Relaxed structures: monolayer antimonene on In(101)

The learned potential PET-MAD placed the sheet on the contact. DFT then relaxed the sheet and the contact's outer planes.

The sheet on a slab of the contact (In84Sb28), relaxed in r2SCAN+rVV10:
112
Lattice="-12.2119 -7.0505 0 4.0706 -14.1011 0 0 0 27.0319" pbc="T T F"
In -7.628 -17.849 7.06
In -4.333 -17.513 7.06
In -9.76 -15.163 7.06
In -6.465 -14.827 7.06
In -3.17 -14.491 7.06
In 0.126 -14.156 7.06
In 3.421 -13.82 7.06
In -8.597 -12.141 7.06
In -5.302 -11.805 7.06
In -2.007 -11.47 7.06
In 1.289 -11.134 7.06
In -10.729 -9.455 7.06
In -7.434 -9.119 7.06
In -4.139 -8.784 7.06
In -0.843 -8.448 7.06
In -9.566 -6.434 7.06
In -6.271 -6.098 7.06
In -2.976 -5.762 7.06
In 0.319 -5.426 7.06
In -5.108 -3.076 7.06
In -1.813 -2.74 7.06
In -7.088 -19.845 9.726
In -9.221 -17.159 9.726
In -5.925 -16.823 9.726
In -2.63 -16.488 9.726
In -8.057 -14.137 9.726
In -4.762 -13.802 9.726
In -1.467 -13.466 9.726
In 1.828 -13.13 9.726
In -10.19 -11.451 9.726
In -6.894 -11.116 9.726
In -3.599 -10.78 9.726
In -0.304 -10.444 9.726
In -9.027 -8.43 9.726
In -5.731 -8.094 9.726
In -2.436 -7.758 9.726
In 0.859 -7.423 9.726
In -7.864 -5.408 9.726
In -4.568 -5.072 9.726
In -1.273 -4.737 9.726
In -3.405 -2.051 9.726
In -0.11 -1.715 9.726
In -8.681 -19.155 12.346
In -5.386 -18.82 12.346
In -7.518 -16.134 12.346
In -4.223 -15.798 12.346
In -0.927 -15.462 12.346
In -9.65 -13.448 12.346
In -6.355 -13.112 12.346
In -3.06 -12.776 12.346
In 0.236 -12.441 12.346
In -8.487 -10.426 12.346
In -5.192 -10.09 12.346
In -1.896 -9.755 12.346
In 1.399 -9.419 12.346
In -10.619 -7.74 12.346
In -7.324 -7.404 12.346
In -4.029 -7.069 12.346
In -0.734 -6.733 12.346
In -6.161 -4.383 12.346
In -2.866 -4.047 12.346
In 0.43 -3.711 12.346
In -1.703 -1.025 12.346
In -7.151 -18.04 15.048
In -3.868 -17.831 15
In -9.343 -15.297 15.029
In -5.978 -15.057 14.985
In -2.668 -14.756 15.007
In 0.591 -14.351 15.036
In 3.915 -14.017 15.029
In -8.078 -12.388 15.045
In -10.186 -9.73 15.041
In -9.001 -6.771 15.045
In 0.692 -5.578 15.03
In -4.714 -3.357 15.024
In -1.438 -2.945 15.016
In -4.686 -12.096 15.053
In -1.439 -11.67 15.073
In 1.784 -11.268 15.052
In -6.786 -9.473 15.065
In -3.552 -9.06 15.136
In -0.371 -8.599 15.116
In -5.752 -6.445 15.061
In -2.566 -5.986 15.08
Sb 0.11 -1.99 17.945
Sb -6.025 -19.589 17.992
Sb -8.069 -16.09 18.045
Sb -3.979 -16.077 18.008
Sb 0.091 -16.1 18.038
Sb -10.064 -12.583 18.065
Sb 2.112 -12.55 18.071
Sb -6 -12.529 18.096
Sb -8.025 -9.013 18.09
Sb -1.942 -12.538 18.185
Sb -6.007 -5.514 18.17
Sb -1.944 -5.549 18.221
Sb -3.965 -9.024 18.32
Sb 0.079 -9.043 18.277
Sb -10.125 -7.826 19.648
Sb -8.045 -18.441 19.69
Sb -4.04 -18.405 19.689
Sb -1.948 -14.968 19.705
Sb -6.014 -14.924 19.669
Sb 2.167 -14.946 19.651
Sb -8.055 -11.363 19.72
Sb 0.155 -4.274 19.694
Sb 0.13 -11.451 19.825
Sb -4.002 -11.44 19.84
Sb -6.079 -7.835 19.833
Sb 2.195 -7.839 19.772
Sb -3.981 -4.289 19.777
Sb -1.92 -7.845 19.926

The sheet on a slab of the contact (In105Sb28), relaxed in r2SCAN+rVV10:
133
Lattice="-12.2119 -7.0505 0 4.0706 -14.1011 0 0 0 29.7063" pbc="T T F"
In -6.035 -18.538 7.178
In -8.168 -15.852 7.178
In -4.872 -15.517 7.178
In -1.577 -15.181 7.178
In 1.718 -14.845 7.178
In -10.3 -13.166 7.178
In -7.005 -12.831 7.178
In -3.709 -12.495 7.178
In -0.414 -12.159 7.178
In 2.881 -11.823 7.178
In -9.137 -10.145 7.178
In -5.841 -9.809 7.178
In -2.546 -9.473 7.178
In 0.749 -9.137 7.178
In -11.269 -7.459 7.178
In -7.974 -7.123 7.178
In -4.678 -6.787 7.178
In -1.383 -6.452 7.178
In -6.811 -4.101 7.178
In -3.515 -3.766 7.178
In -0.22 -3.43 7.178
In -7.628 -17.849 9.828
In -4.333 -17.513 9.828
In -9.76 -15.163 9.828
In -6.465 -14.827 9.828
In -3.17 -14.491 9.828
In 0.126 -14.156 9.828
In 3.421 -13.82 9.828
In -8.597 -12.141 9.828
In -5.302 -11.805 9.828
In -2.007 -11.47 9.828
In 1.289 -11.134 9.828
In -10.729 -9.455 9.828
In -7.434 -9.119 9.828
In -4.139 -8.784 9.828
In -0.843 -8.448 9.828
In -9.566 -6.434 9.828
In -6.271 -6.098 9.828
In -2.976 -5.762 9.828
In 0.319 -5.426 9.828
In -5.108 -3.076 9.828
In -1.813 -2.74 9.828
In -7.088 -19.845 12.407
In -9.221 -17.159 12.407
In -5.925 -16.823 12.407
In -2.63 -16.488 12.407
In -8.057 -14.137 12.407
In -4.762 -13.802 12.407
In -1.467 -13.466 12.407
In 1.828 -13.13 12.407
In -10.19 -11.451 12.407
In -6.894 -11.116 12.407
In -3.599 -10.78 12.407
In -0.304 -10.444 12.407
In -9.027 -8.43 12.407
In -5.731 -8.094 12.407
In -2.436 -7.758 12.407
In 0.859 -7.423 12.407
In -7.864 -5.408 12.407
In -4.568 -5.072 12.407
In -1.273 -4.737 12.407
In -3.405 -2.051 12.407
In -0.11 -1.715 12.407
In -8.681 -19.155 15.015
In -5.386 -18.82 15.015
In -7.518 -16.134 15.015
In -4.223 -15.798 15.015
In -0.927 -15.462 15.015
In -9.65 -13.448 15.015
In -6.355 -13.112 15.015
In -3.06 -12.776 15.015
In 0.236 -12.441 15.015
In -8.487 -10.426 15.015
In -5.192 -10.09 15.015
In -1.896 -9.755 15.015
In 1.399 -9.419 15.015
In -10.619 -7.74 15.015
In -7.324 -7.404 15.015
In -4.029 -7.069 15.015
In -0.734 -6.733 15.015
In -6.161 -4.383 15.015
In -2.866 -4.047 15.015
In 0.43 -3.711 15.015
In -1.703 -1.025 15.015
In -7.044 -18.132 17.709
In -3.791 -17.852 17.664
In -9.215 -15.384 17.681
In -5.901 -15.103 17.652
In -2.639 -14.756 17.696
In 0.642 -14.396 17.712
In 4.007 -14.102 17.708
In -8.001 -12.44 17.706
In -4.673 -12.08 17.671
In -1.415 -11.678 17.678
In 1.856 -11.338 17.684
In -10.118 -9.786 17.727
In -6.761 -9.473 17.703
In -3.512 -9.042 17.746
In -0.278 -8.651 17.727
In -8.917 -6.814 17.686
In -5.67 -6.428 17.726
In -2.45 -6.001 17.734
In 0.824 -5.655 17.684
In -4.638 -3.355 17.68
In -1.337 -2.988 17.681
Sb -8.013 -16.408 20.595
Sb -3.908 -16.404 20.619
Sb -5.963 -12.855 20.639
Sb 2.177 -12.904 20.561
Sb -10.043 -5.806 20.6
Sb 0.17 -2.312 20.566
Sb -10.017 -12.884 20.657
Sb -1.887 -12.9 20.67
Sb -7.984 -9.325 20.709
Sb -3.895 -2.332 20.663
Sb 0.14 -9.372 20.801
Sb -5.938 -5.833 20.837
Sb -3.907 -9.346 20.887
Sb -1.87 -5.861 20.85
Sb -8.038 -18.756 22.247
Sb -5.973 -15.239 22.241
Sb -3.999 -18.72 22.313
Sb -1.871 -15.273 22.298
Sb 0.184 -11.802 22.321
Sb -7.988 -11.694 22.313
Sb 2.236 -8.167 22.326
Sb -10.075 -8.129 22.277
Sb 0.226 -4.585 22.326
Sb -1.831 -1.129 22.263
Sb -3.923 -11.794 22.363
Sb -6.007 -8.187 22.447
Sb -3.897 -4.604 22.421
Sb -1.842 -8.2 22.496
